Relaxed structures: R-3m BaTiF6(01-12) on P42/mcm AgTaF6(110)

2 cells of BaTiF6(01-12) on 1 of AgTaF6(110), with [2-1-10] along [1-10]; the film is strained by −4.7% and −4.7% in the plane and +4.0% along its normal. The learned potential PET-MAD placed the film on the substrate, for up to three pairs of terminations. DFT then relaxed up to 6 Å on each side of the interface, with the rest of the substrate held and the rest of the film rigid, and the same atoms of each slab alone.

The interface (12 Ag, 12 Ba, 144 F, 12 Ta and 12 Ti atoms), relaxed in r2SCAN+rVV10:
192
Lattice="7.0016 0 0 0 9.2768 0 0 0 56" pbc="T T F"
F 6.988 9.265 7.425
F 6.996 3.294 7.933
F 0.004 5.981 7.939
Ta 6.999 4.634 9.236
F 1.39 1.314 9.309
F 5.593 1.316 9.318
F 1.936 4.628 9.279
F 5.061 4.636 9.274
F 1.386 7.954 9.326
F 5.597 7.953 9.33
Ta 6.992 9.274 9.289
Ag 3.49 2.41 9.443
Ag 3.491 6.867 9.444
F 6.995 3.317 10.643
F 6.997 5.946 10.647
F 3.495 0 11.022
F 6.989 0.01 11.212
F 3.501 3.313 11.578
F 3.506 5.965 11.579
Ag 6.999 2.372 12.829
Ag 6.999 6.901 12.828
Ta 3.499 0 12.936
F 2.147 1.342 12.937
F 4.855 1.338 12.926
F 1.595 4.638 12.928
F 5.413 4.635 12.929
F 2.145 7.936 12.931
F 4.854 7.937 12.93
Ta 3.504 4.639 12.952
F 3.501 3.299 14.29
F 3.501 5.978 14.29
F 0 0 14.518
F 3.501 0 14.847
F 0 3.299 15.076
F 0 5.978 15.076
Ta 0 0 16.433
F 1.357 1.339 16.433
F 5.644 1.339 16.433
Ag 3.501 2.319 16.433
Ta 0 4.638 16.433
F 1.915 4.638 16.433
F 5.087 4.638 16.433
Ag 3.501 6.958 16.433
F 1.357 7.938 16.433
F 5.644 7.938 16.433
F 0 3.299 17.791
F 0 5.978 17.791
F 3.501 0 18.019
F 0 0 18.348
F 3.501 3.299 18.577
F 3.501 5.978 18.577
Ta 3.501 0 19.934
F 2.143 1.339 19.934
F 4.858 1.339 19.934
Ag 0 2.319 19.934
F 1.586 4.638 19.934
Ta 3.501 4.638 19.934
F 5.416 4.638 19.934
Ag 0 6.958 19.934
F 2.143 7.938 19.934
F 4.858 7.938 19.934
F 3.501 3.299 21.291
F 3.501 5.978 21.291
F 0 0 21.52
F 3.501 0 21.849
F 0 3.299 22.077
F 0 5.978 22.077
F 1.397 7.903 23.317
Ag 3.568 2.234 23.382
Ta 0.036 4.639 23.445
F 1.942 4.699 23.373
Ag 3.537 6.935 23.409
F 5.656 7.941 23.385
Ta 0.048 9.236 23.431
F 1.389 1.308 23.456
F 5.717 1.319 23.538
F 5.125 4.601 23.484
F 0.135 3.336 24.827
F 0.022 5.998 24.781
F 3.46 9.151 24.965
F 0.094 9.067 25.33
F 3.272 3.412 25.417
F 3.579 6.122 25.628
F 4.856 1.471 26.545
F 5.392 4.519 26.71
Ta 3.542 0.141 26.843
F 2.065 1.335 26.778
Ta 3.499 4.654 26.818
F 1.596 4.811 26.917
Ag 0.084 7.093 26.985
F 2.3 7.985 27.098
F 4.912 8.114 27.064
Ag 0.023 2.746 27.293
F 3.486 3.208 28.068
F 3.644 5.797 28.357
F 6.6 0.938 28.717
F 3.594 0.416 28.765
F 6.678 5.771 28.839
F 1.284 8.398 29.603
F 5.796 3.454 29.685
F 1.453 4.002 29.681
F 5.638 8.098 29.95
Ti 6.902 0.099 30.327
Ti 6.909 4.775 30.359
Ba 3.449 2.465 30.627
Ba 3.336 7.123 30.633
F 1.061 1.486 30.844
F 0.93 6.168 31.109
F 5.575 1.114 31.239
F 5.435 5.601 31.203
F 0.145 3.939 32.046
F 3.154 0.189 32.09
F 3.105 4.825 32.098
F 0.221 8.674 32.074
F 4.776 3.095 33.03
F 4.786 7.732 33.01
F 2.263 2.693 33.151
F 2.27 7.338 33.175
Ba 6.903 1.688 33.645
Ba 6.891 6.333 33.664
Ti 3.361 4.043 33.791
Ti 3.382 8.683 33.794
F 4.59 0.67 34.399
F 4.569 5.317 34.385
F 2.069 0.481 34.491
F 2.051 5.112 34.503
F 6.894 4.071 35.267
F 6.894 8.71 35.267
F 3.408 3.234 35.472
F 3.408 7.872 35.472
F 5.643 2.136 36.348
F 1.166 2.179 36.327
F 1.166 6.817 36.327
F 5.643 6.774 36.348
Ba 3.4 1.012 36.994
Ti 6.901 3.335 36.996
Ba 3.4 5.65 36.994
Ti 6.901 7.973 36.996
F 1.157 4.535 37.647
F 1.157 9.173 37.647
F 5.637 4.489 37.674
F 5.637 9.127 37.674
F 3.393 3.431 38.519
F 3.393 8.07 38.519
F 6.909 2.594 38.724
F 6.909 7.232 38.724
F 2.142 1.496 39.6
F 4.666 1.539 39.578
F 2.142 6.135 39.6
F 4.666 6.177 39.578
Ba 6.901 0.372 40.245
Ti 3.4 2.695 40.248
Ba 6.901 5.01 40.245
Ti 3.4 7.333 40.248
F 2.136 3.849 40.925
F 4.658 3.895 40.899
F 2.136 8.487 40.925
F 4.658 8.533 40.899
F 6.894 2.791 41.77
F 6.894 7.43 41.77
F 3.408 1.954 41.975
F 3.408 6.592 41.975
F 1.191 0.824 42.787
F 5.659 0.769 42.816
F 5.659 5.408 42.816
F 1.191 5.463 42.787
Ti 6.911 1.967 43.431
Ti 6.911 6.606 43.431
Ba 3.404 4.377 43.696
Ba 3.404 9.015 43.696
F 1.145 3.163 44.13
F 1.145 7.801 44.13
F 5.606 3.068 44.169
F 5.606 7.707 44.169
F 6.97 1.157 45.148
F 6.97 5.796 45.148
F 3.343 2.1 45.349
F 3.343 6.738 45.349
F 2.175 0.024 46.23
F 4.689 0.114 46.187
F 2.175 4.663 46.23
F 4.689 4.752 46.187
Ba 6.908 3.517 46.593
Ba 6.908 8.155 46.593
Ti 3.4 1.223 47.068
Ti 3.4 5.861 47.068
F 4.826 2.276 47.624
F 4.826 6.915 47.624
F 1.926 2.193 47.657
F 1.926 6.832 47.657
F 3.448 0.227 48.539
F 3.448 4.865 48.539

The strained slab of R-3m BaTiF6(01-12) alone (12 Ba, 72 F and 12 Ti atoms), relaxed in r2SCAN+rVV10:
96
Lattice="7.0016 0 0 0 9.2768 0 0 0 33.6" pbc="T T F"
F 6.615 1.043 6.939
F 6.615 5.676 6.936
F 1.474 3.972 7.814
F 1.478 8.616 7.814
F 5.611 3.513 7.998
F 5.615 8.151 7.993
Ti 6.904 0.124 8.44
Ti 6.903 4.762 8.44
Ba 3.373 2.417 8.832
Ba 3.375 7.058 8.832
F 0.978 1.528 9.146
F 0.982 6.165 9.141
F 5.515 1.071 9.372
F 5.518 5.714 9.372
F 3.145 0.151 10.232
F 0.165 3.983 10.191
F 3.146 4.79 10.232
F 0.166 8.619 10.189
F 4.771 3.068 11.173
F 4.772 7.709 11.174
F 2.273 2.679 11.313
F 2.275 7.316 11.313
Ba 6.899 1.67 11.757
Ba 6.899 6.308 11.757
Ti 3.376 4.027 11.958
Ti 3.376 8.665 11.958
F 4.58 0.661 12.54
F 4.581 5.3 12.539
F 2.06 0.462 12.637
F 2.06 5.101 12.637
F 6.897 4.057 13.427
F 6.897 8.695 13.427
F 3.411 3.219 13.631
F 3.411 7.858 13.631
F 5.646 2.122 14.507
F 1.169 2.164 14.486
F 1.169 6.803 14.486
F 5.646 6.76 14.507
Ba 3.403 0.997 15.153
Ti 6.904 3.321 15.156
Ba 3.403 5.636 15.153
Ti 6.904 7.959 15.156
F 1.16 4.52 15.806
F 5.64 4.474 15.833
F 5.64 9.113 15.833
F 1.16 9.159 15.806
F 3.396 3.417 16.678
F 3.396 8.055 16.678
F 6.912 2.579 16.883
F 6.912 7.218 16.883
F 4.669 1.525 17.738
F 4.669 6.163 17.738
F 2.145 1.482 17.759
F 2.145 6.12 17.759
Ba 6.904 0.357 18.405
Ti 3.403 2.681 18.407
Ba 6.904 4.996 18.405
Ti 3.403 7.319 18.407
F 2.139 3.834 19.084
F 4.661 3.88 19.058
F 2.139 8.473 19.084
F 4.661 8.519 19.058
F 6.897 2.777 19.93
F 6.897 7.415 19.93
F 3.411 1.94 20.134
F 3.411 6.578 20.134
F 1.194 0.81 20.946
F 1.194 5.448 20.946
F 5.662 0.755 20.975
F 5.662 5.393 20.975
Ti 6.914 1.953 21.591
Ti 6.914 6.591 21.591
Ba 3.407 4.363 21.855
Ba 3.407 9.001 21.855
F 1.148 3.148 22.289
F 5.609 3.054 22.328
F 5.609 7.692 22.328
F 1.148 7.787 22.289
F 6.973 1.143 23.307
F 6.973 5.781 23.307
F 3.346 2.085 23.508
F 3.346 6.724 23.508
F 4.692 0.099 24.346
F 4.692 4.738 24.346
F 2.178 0.01 24.389
F 2.178 4.649 24.389
Ba 6.911 3.503 24.752
Ba 6.911 8.141 24.752
Ti 3.403 1.208 25.228
Ti 3.403 5.847 25.228
F 1.929 2.179 25.816
F 4.829 2.262 25.783
F 1.929 6.817 25.816
F 4.829 6.9 25.783
F 3.451 0.212 26.699
F 3.451 4.851 26.699
